Relaxed surfaces of Nd2CoO4 (I4/mmm)

Miller indices refer to the conventional cell with roughly a = 4.0 Å, c = 12.2 Å. A slab's termination, or an adsorbate's site, needn't be the most stable one. Unless it was free, the lattice is the bulk crystal's, which may come from another functional.

A (001) slab (4 Co, 8 Nd and 16 O atoms), relaxed in r2SCAN:
28
Lattice="5.6555 0 0 0 5.5755 0 0 0 27.8051" pbc="T T F"
Co 2.828 2.788 7.694
O 1.635 1.617 8.09
O 4.021 3.958 8.09
Nd 2.828 0 9.574
Nd 0 2.788 9.572
O 4.25 1.386 10.682
O 1.405 4.19 10.682
O 1.41 1.39 10.945
O 4.246 4.185 10.945
Nd 2.828 2.788 12.045
Nd 0 0 12.066
O 4.237 1.409 13.763
O 1.419 4.166 13.763
Co 2.828 0 13.903
Co 0 2.788 13.899
O 1.409 1.378 14.041
O 4.247 4.197 14.041
Nd 2.828 2.788 15.738
Nd 0 0 15.758
O 4.238 1.398 16.859
O 1.418 4.178 16.859
O 1.422 1.401 17.122
O 4.233 4.174 17.122
Nd 2.828 0 18.231
Nd 0 2.788 18.23
O 4.462 1.171 19.713
O 1.193 4.405 19.713
Co 0 0 20.106

A (001) slab (4 Co, 8 Nd and 16 O atoms), relaxed in r2SCAN with the first 12 atoms held:
28
Lattice="5.6555 0 0 0 5.5755 0 0 0 25.9645" pbc="T T F"
Co 0 0 12.062
O 1.414 1.394 12.062
O 4.242 1.394 12.062
Co 2.828 2.788 12.062
O 1.414 4.182 12.062
O 4.242 4.182 12.062
Nd 2.828 0 13.903
Nd 0 2.788 13.903
O 1.414 1.394 15.133
O 4.242 1.394 15.133
O 1.414 4.182 15.133
O 4.242 4.182 15.133
Nd 0 0 7.935
Nd 2.828 2.788 7.935
O 1.414 1.394 9.012
O 4.242 1.394 9.012
O 1.414 4.182 9.012
O 4.242 4.182 9.012
Nd 2.828 0 10.391
Nd 0 2.788 10.391
Nd 0 0 16.459
Nd 2.828 2.788 16.459
O 1.414 1.394 18.053
O 4.242 1.394 18.053
O 1.414 4.182 18.053
O 4.242 4.182 18.053
Co 2.828 0 18.282
Co 0 2.788 18.282

A (103) slab (8 Co, 16 Nd and 32 O atoms), relaxed in r2SCAN with the first 22 atoms held:
56
Lattice="7.9417 0 0 2.0702 8.5558 0 0 0 26.9223" pbc="T T F"
Nd 4.027 8.495 11.892
Nd 7.998 8.495 11.892
Co 2.014 5.792 12.036
O 3.999 5.792 12.036
Co 5.985 5.792 12.036
O 7.97 5.792 12.036
Nd 3.971 3.089 12.18
Nd 7.942 3.089 12.18
O 3.943 0.823 12.748
O 7.913 0.823 12.748
O 1.985 4.41 13.461
O 5.956 4.41 13.461
O 3.999 7.997 14.174
O 7.97 7.997 14.174
Nd 3.971 5.731 14.742
Nd 7.942 5.731 14.742
Co 1.957 3.028 14.886
O 3.943 3.028 14.886
Co 5.928 3.028 14.886
O 7.913 3.028 14.886
Nd 3.914 0.325 15.03
Nd 7.885 0.325 15.03
O 7.946 1.523 8.215
O 1.995 5.045 8.451
O 6.005 5.046 8.453
Nd 6.094 2.744 9.068
Nd 1.856 2.766 9.059
Co 0.073 0.02 9.182
O 5.676 0.05 9.191
O 4.182 8.426 9.229
Nd 4.01 5.756 9.319
Nd 7.978 5.917 9.299
Co 5.987 8.409 9.278
O 3.977 3.517 9.83
O 7.954 3.738 9.972
O 2.022 7.219 10.572
O 6.024 7.118 10.743
O 1.964 2.225 11.295
O 5.97 2.24 11.312
O 1.971 6.58 15.61
O 5.978 6.595 15.628
O 1.918 1.702 16.18
O 5.92 1.601 16.35
O 7.929 5.082 16.95
O 3.964 5.303 17.092
Co 1.955 0.411 17.645
Nd 7.905 2.903 17.623
Nd 3.931 3.064 17.604
O 0.195 0.214 17.731
Co 5.799 0.244 17.74
O 3.759 0.394 17.693
Nd 1.848 6.076 17.855
Nd 6.086 6.054 17.863
O 1.937 3.774 18.47
O 5.946 3.775 18.472
O 7.937 7.297 18.708

A (105) slab (10 Co, 20 Nd and 40 O atoms), relaxed in r2SCAN with the first 26 atoms held:
70
Lattice="7.9417 0 0 -1.8442 11.673 0 0 0 25.9666" pbc="T T F"
O 2.042 8.225 11.416
O 6.013 8.225 11.416
Nd 2.07 10.561 11.418
Nd 6.041 10.561 11.418
O -0.028 1.544 11.939
Co 1.957 1.544 11.939
O 3.943 1.544 11.939
Co 5.928 1.544 11.939
Nd 0 4.201 12.459
Nd 3.971 4.201 12.459
O 0.028 6.537 12.461
O 3.999 6.537 12.461
O 0.085 11.529 12.983
O 4.056 11.529 12.983
O 1.985 4.848 13.506
O 5.956 4.848 13.506
Nd 2.014 7.184 13.508
Nd 5.985 7.184 13.508
Co 0.057 9.841 14.028
O 2.042 9.841 14.028
Co 4.027 9.841 14.028
O 6.013 9.841 14.028
Nd -0.057 0.825 14.548
Nd 3.914 0.825 14.548
O -0.028 3.16 14.55
O 3.943 3.16 14.55
O 6.068 9.871 7.293
Co 6.03 8.204 7.775
O 1.949 1.795 8.329
O 5.965 1.783 8.278
Nd 4.214 11.175 8.342
Nd -0.027 11.193 8.354
O 5.982 6.848 8.852
O 2.017 6.586 9.191
O 2.097 11.606 9.201
Nd 3.987 2.291 9.38
Nd -0.032 2.461 9.396
O 7.898 0.13 9.452
Co 5.945 4.977 9.743
Co 2.049 4.928 9.833
O 4.102 4.771 9.906
O -0.151 4.871 9.95
O 0.075 9.95 10.26
O 4.062 9.931 10.251
Nd 0.099 7.466 10.374
Nd 3.964 7.467 10.371
O 5.96 3.143 10.95
O 1.993 3.26 10.901
O 3.995 8.242 15.017
O 0.021 8.125 15.066
Nd 1.915 3.919 15.593
Nd 5.991 3.918 15.596
O 1.938 1.436 15.706
O 5.894 1.455 15.716
O 2.165 6.515 16.017
Co -0.035 6.457 16.133
O 5.854 6.615 16.061
Co 4.011 6.409 16.223
O 2.058 11.255 16.515
Nd 2.045 8.924 16.571
Nd 5.968 9.095 16.587
O -0.004 4.799 16.776
O 6.014 11.453 16.766
O 3.975 4.538 17.115
Nd 2.041 0.193 17.613
Nd 5.742 0.211 17.625
O 0.064 9.591 17.639
O 3.99 9.603 17.69
Co 3.925 3.182 18.191
O 3.888 1.515 18.673

A (116) slab (8 Co, 16 Nd and 32 O atoms), relaxed in r2SCAN:
56
Lattice="5.6555 0 0 0 10.3767 0 0 0 28.7219" pbc="T T F"
O 1.798 1.013 8.09
Nd 2.64 9.154 8.424
O 1.307 7.295 8.468
O 4.039 7.301 8.562
Co 2.728 2.383 8.67
Nd 2.656 5.633 8.967
O 4.203 3.185 9.324
O 1.382 3.487 9.622
Nd 0.128 1.152 10.007
O 4.218 9.755 10.005
Co 5.53 4.434 10.143
Nd 5.522 7.74 10.205
O 1.385 9.508 10.268
O 4.182 5.507 10.94
O 1.386 5.819 11.092
Nd 2.875 3.352 11.731
O 1.479 1.466 11.84
O 4.322 1.532 11.866
Co 2.818 6.807 11.921
Nd 2.916 10.04 11.973
O 4.331 7.783 12.551
O 1.518 7.951 12.903
Nd 0.061 5.663 13.374
O 1.459 3.76 13.523
O 4.292 3.83 13.531
Co 0.053 8.992 13.531
Nd 0.039 1.918 13.673
O 4.244 9.989 14.246
O 1.417 10.232 14.475
Nd 2.867 7.927 15.049
Co 2.881 0.853 15.19
O 1.465 6.015 15.191
O 4.287 6.085 15.199
Nd 2.888 4.182 15.349
O 4.346 1.893 15.817
O 1.503 2.062 16.169
Nd 0.088 10.181 16.748
Co 5.646 3.037 16.8
O 1.493 8.313 16.856
O 4.306 8.378 16.881
Nd 0.047 6.493 16.991
O 4.215 4.025 17.629
O 1.355 4.338 17.782
O 4.213 0.337 18.453
Nd 2.694 2.105 18.516
Co 2.702 5.412 18.579
O 1.39 0.091 18.716
Nd 2.956 8.693 18.715
O 4.209 6.358 19.1
O 1.374 6.661 19.398
Nd 5.483 4.212 19.755
Co 5.555 7.462 20.052
O 1.211 2.544 20.159
Nd 5.467 0.691 20.297
O 4.134 2.55 20.253
O 4.624 8.832 20.631
